Relaxed structures: F-43m InSb(110) on P-3m1 La2O2S(01-11)

5 cells of InSb(110) on 5 of La2O2S(01-11), with [1-1-2] along [1-213]; the film is strained by +3.9% and +0.2% in the plane and −1.3% along its normal. The learned potential PET-MAD placed the film on the substrate, for up to three pairs of terminations. DFT then relaxed up to 6 Å on each side of the interface, with the rest of the substrate held and the rest of the film rigid, and the same atoms of each slab alone.

The interface (50 In, 60 La, 60 O, 30 S and 50 Sb atoms), relaxed in r2SCAN+rVV10:
250
Lattice="-2.0212 7.7653 0 -18.1909 -7.7653 0 0 0 53.76" pbc="T T F"
O -18.194 -4.262 6.865
O -14.152 -4.262 6.865
O -10.109 -4.262 6.865
O -8.088 3.503 6.865
O -4.046 3.503 6.865
S -18.193 -7.701 7.449
La -16.175 -5.344 7.398
S -16.172 0.064 7.449
S -12.13 0.064 7.449
S -8.087 0.064 7.449
S -4.045 0.064 7.449
La -14.154 2.421 7.398
La -10.111 2.421 7.398
La -6.069 2.421 7.398
La -2.027 2.421 7.398
La -18.193 -2.172 7.815
La -14.151 -2.172 7.815
La -10.108 -2.172 7.815
La -6.066 -2.172 7.815
La -4.045 5.593 7.815
O -16.17 -3.207 8.566
O -12.128 -3.207 8.566
O -8.086 -3.207 8.566
O -6.064 4.558 8.566
O -2.022 4.558 8.566
O -16.171 -5.858 9.737
O -14.15 1.907 9.737
O -10.108 1.907 9.737
O -6.065 1.907 9.737
O -2.023 1.907 9.737
La -18.194 -6.956 10.468
La -16.172 0.809 10.468
La -12.13 0.809 10.468
La -8.088 0.809 10.468
La -4.045 0.809 10.468
S -18.193 -1.452 10.676
S -14.151 -1.452 10.676
S -10.108 -1.452 10.676
S -6.066 -1.452 10.676
S -4.045 6.313 10.676
La -16.171 -3.719 10.865
La -12.128 -3.719 10.865
La -10.107 4.046 10.865
La -6.065 4.046 10.865
La -2.022 4.046 10.865
O -18.191 -4.803 11.575
O -14.148 -4.803 11.575
O -12.127 2.962 11.575
O -8.085 2.962 11.575
O -4.042 2.962 11.575
O -18.191 -7.444 12.856
O -16.17 0.321 12.856
O -12.127 0.321 12.856
O -8.085 0.321 12.856
O -4.042 0.321 12.856
La -18.191 -0.771 13.612
La -14.148 -0.771 13.612
La -10.106 -0.771 13.612
La -6.064 -0.771 13.612
La -2.021 -0.771 13.612
S -16.17 -3.03 13.778
S -12.127 -3.03 13.778
S -8.085 -3.03 13.778
S -6.064 4.735 13.778
S -2.021 4.735 13.778
La -18.191 -5.289 13.945
La -14.148 -5.289 13.945
La -12.127 2.476 13.945
La -8.085 2.476 13.945
La -4.042 2.476 13.945
O -16.17 -6.382 14.7
O -14.148 1.384 14.7
O -10.106 1.384 14.7
O -6.064 1.384 14.7
O -2.021 1.384 14.7
O -18.191 -1.257 15.981
O -14.148 -1.257 15.981
O -10.106 -1.257 15.981
O -6.064 -1.257 15.981
O -4.042 6.508 15.981
La -16.17 -2.35 16.737
La -12.127 -2.35 16.737
La -8.085 -2.35 16.737
La -6.064 5.416 16.737
La -2.021 5.416 16.737
S -18.191 -4.609 16.903
S -14.148 -4.609 16.903
S -12.127 3.157 16.903
S -8.085 3.157 16.903
S -4.042 3.157 16.903
La -16.17 -6.868 17.07
La -14.148 0.898 17.07
La -10.106 0.898 17.07
La -6.064 0.898 17.07
La -2.021 0.898 17.07
O -16.17 -0.195 17.825
O -12.127 -0.195 17.825
O -8.085 -0.195 17.825
O -4.042 -0.195 17.825
O -2.021 7.571 17.825
O -16.184 -2.83 19.086
O -12.125 -2.798 19.098
O -8.065 -2.813 19.113
O -6.055 4.918 19.112
O -2.05 4.912 19.088
La -18.219 -3.934 19.847
La -14.18 -3.902 19.834
La -10.105 -3.908 19.852
La -8.042 3.835 19.895
La -4.035 3.818 19.889
S -16.209 -6.17 19.993
S -14.151 1.614 19.998
S -10.073 1.598 20.111
S -6.056 1.563 20.118
S -2.035 1.572 20.058
La -16.203 -0.667 20.186
La -12.16 -0.658 20.181
La -8.064 -0.7 20.195
La -4.009 -0.679 20.225
La -2.025 7.068 20.191
O -18.198 -1.806 20.935
O -6.053 -1.754 20.949
O -14.143 -1.718 20.938
O -10.132 -1.674 20.901
O -4.039 5.931 20.993
O -14.276 -4.43 22.104
O -12.186 3.298 22.13
O -18.306 -4.433 22.19
O -7.89 3.313 22.259
O -3.955 3.361 22.305
La -16.244 -5.488 22.899
La -14.23 2.349 22.855
S -16.252 0.113 22.972
La -1.997 2.213 23.048
La -10.068 2.45 22.986
S -2.038 7.705 23.002
S -3.976 -0.008 23.13
La -5.962 2.317 23.138
O -8.109 -3.105 23.231
La -10.212 -2.225 23.226
La -18.152 -2.255 23.314
La -14.263 -2.245 23.294
La -5.999 -2.199 23.295
La -3.934 5.52 23.353
O -12.245 -3.268 23.567
S -12.182 0.261 23.584
O -16.218 -3.36 23.804
S -8.023 0.117 23.886
O -5.948 4.584 24.085
O -1.847 4.384 24.284
Sb -17.859 -6.341 26.132
Sb -15.461 -0.457 26.173
Sb -4.109 2.47 26.152
Sb -8.77 4.111 26.191
In -8.142 -1.074 26.34
In -12.625 0.043 26.301
Sb -10.789 -2.064 26.42
In -1.537 3.645 26.366
In -5.987 4.555 26.376
In -15.149 -6.067 26.876
Sb -3.073 -1.189 28.349
Sb -11.923 1.903 28.418
In -2.365 7.597 28.431
Sb -18.872 -2.477 28.507
In -16.056 -1.818 28.543
Sb -7.431 0.54 28.539
Sb -14.283 -4.055 28.584
In -4.644 1.166 28.567
In -9.203 2.766 28.6
In -11.458 -3.534 28.653
Sb -17.791 -6.489 30.788
In -15.002 -5.73 30.787
Sb -10.918 -1.83 30.788
In -8.13 -1.071 30.787
Sb -15.365 -0.276 30.788
In -12.576 0.482 30.787
Sb -4.046 2.83 30.788
In -1.258 3.588 30.787
Sb -8.493 4.383 30.788
In -5.704 5.141 30.787
Sb -14.355 -4.159 33.066
In -11.566 -3.401 33.065
Sb -18.801 -2.606 33.066
In -16.012 -1.848 33.065
Sb -3.036 -1.053 33.066
Sb -7.482 0.5 33.066
In -4.694 1.259 33.065
Sb -11.929 2.053 33.066
In -9.14 2.812 33.065
In -2.268 7.471 33.065
Sb -17.791 -6.489 35.343
In -15.002 -5.73 35.342
Sb -10.918 -1.83 35.343
In -8.13 -1.071 35.342
Sb -15.365 -0.276 35.343
In -12.576 0.482 35.342
Sb -4.046 2.83 35.343
In -1.258 3.588 35.342
Sb -8.493 4.383 35.343
In -5.704 5.141 35.342
Sb -14.355 -4.159 37.62
In -11.566 -3.401 37.619
Sb -18.801 -2.606 37.62
In -16.012 -1.848 37.619
Sb -3.036 -1.053 37.62
Sb -7.482 0.5 37.62
In -4.694 1.259 37.619
Sb -11.929 2.053 37.62
In -9.14 2.812 37.619
In -2.268 7.471 37.619
Sb -17.791 -6.489 39.897
In -15.002 -5.73 39.896
Sb -10.918 -1.83 39.897
In -8.13 -1.071 39.896
Sb -15.365 -0.276 39.897
In -12.576 0.482 39.896
Sb -4.046 2.83 39.897
In -1.258 3.588 39.896
Sb -8.493 4.383 39.897
In -5.704 5.141 39.896
Sb -14.355 -4.159 42.174
In -11.566 -3.401 42.173
Sb -18.801 -2.606 42.174
In -16.012 -1.848 42.173
Sb -3.036 -1.053 42.174
Sb -7.482 0.5 42.174
In -4.694 1.259 42.173
Sb -11.929 2.053 42.174
In -9.14 2.812 42.173
In -2.268 7.471 42.173
Sb -17.77 -6.444 44.427
Sb -10.898 -1.785 44.427
Sb -15.344 -0.232 44.427
Sb -4.025 2.874 44.427
Sb -8.472 4.427 44.427
In -14.986 -5.692 44.5
In -8.114 -1.033 44.5
In -12.561 0.52 44.5
In -1.242 3.626 44.5
In -5.689 5.179 44.5
In -11.724 -3.843 46.145
In -16.171 -2.289 46.145
In -4.852 0.817 46.145
In -9.299 2.37 46.145
In -2.427 7.029 46.145
Sb -14.4 -4.334 46.947
Sb -18.846 -2.781 46.947
Sb -3.081 -1.228 46.947
Sb -7.527 0.325 46.947
Sb -11.974 1.878 46.947

The strained slab of F-43m InSb(110) alone (50 In and 50 Sb atoms), relaxed in r2SCAN+rVV10:
100
Lattice="-2.0212 7.7653 0 -18.1909 -7.7653 0 0 0 34.56" pbc="T T F"
Sb -17.898 -6.667 6.803
Sb -11.024 -2.01 6.801
Sb -15.471 -0.454 6.803
Sb -4.153 2.648 6.801
Sb -8.598 4.205 6.804
In -15.221 -6.171 7.613
In -8.348 -1.512 7.613
In -12.793 0.04 7.613
In -1.477 3.147 7.613
In -5.92 4.699 7.613
In -11.6 -3.351 9.246
In -16.046 -1.798 9.247
In -4.727 1.309 9.246
In -9.174 2.861 9.247
In -2.302 7.52 9.247
Sb -14.384 -4.112 9.336
Sb -18.831 -2.559 9.336
Sb -3.066 -1.006 9.336
Sb -7.511 0.547 9.336
Sb -11.959 2.1 9.336
Sb -17.847 -6.49 11.585
In -15.058 -5.732 11.585
Sb -10.975 -1.831 11.585
In -8.186 -1.073 11.585
Sb -15.421 -0.278 11.585
In -12.633 0.48 11.585
Sb -4.103 2.828 11.585
In -1.314 3.587 11.585
Sb -8.549 4.381 11.585
In -5.76 5.14 11.585
Sb -14.411 -4.161 13.863
In -11.622 -3.402 13.862
Sb -18.857 -2.608 13.863
In -16.069 -1.849 13.862
Sb -3.092 -1.055 13.863
Sb -7.539 0.498 13.863
In -4.75 1.257 13.862
Sb -11.985 2.051 13.863
In -9.197 2.81 13.862
In -2.324 7.469 13.862
Sb -17.847 -6.49 16.14
In -15.058 -5.732 16.139
Sb -10.975 -1.831 16.14
In -8.186 -1.073 16.139
Sb -15.421 -0.278 16.14
In -12.633 0.48 16.139
Sb -4.103 2.828 16.14
In -1.314 3.587 16.139
Sb -8.549 4.381 16.14
In -5.76 5.14 16.139
Sb -14.411 -4.161 18.417
In -11.622 -3.402 18.416
Sb -18.857 -2.608 18.417
In -16.069 -1.849 18.416
Sb -3.092 -1.055 18.417
Sb -7.539 0.498 18.417
In -4.75 1.257 18.416
Sb -11.985 2.051 18.417
In -9.197 2.81 18.416
In -2.324 7.469 18.416
Sb -17.847 -6.49 20.694
In -15.058 -5.732 20.693
Sb -10.975 -1.831 20.694
In -8.186 -1.073 20.693
Sb -15.421 -0.278 20.694
In -12.633 0.48 20.693
Sb -4.103 2.828 20.694
In -1.314 3.587 20.693
Sb -8.549 4.381 20.694
In -5.76 5.14 20.693
Sb -14.411 -4.161 22.971
In -11.622 -3.402 22.97
Sb -18.857 -2.608 22.971
In -16.069 -1.849 22.97
Sb -3.092 -1.055 22.971
Sb -7.539 0.498 22.971
In -4.75 1.257 22.97
Sb -11.985 2.051 22.971
In -9.197 2.81 22.97
In -2.324 7.469 22.97
Sb -17.826 -6.446 25.224
Sb -10.954 -1.787 25.224
Sb -15.401 -0.234 25.224
Sb -4.082 2.873 25.224
Sb -8.528 4.426 25.224
In -15.042 -5.693 25.297
In -8.17 -1.034 25.297
In -12.617 0.519 25.297
In -1.298 3.625 25.297
In -5.745 5.178 25.297
In -11.781 -3.844 26.942
In -16.227 -2.291 26.942
In -4.908 0.815 26.942
In -9.355 2.368 26.942
In -2.483 7.027 26.942
Sb -14.456 -4.335 27.744
Sb -18.902 -2.782 27.744
Sb -3.137 -1.229 27.744
Sb -7.584 0.324 27.744
Sb -12.03 1.877 27.744
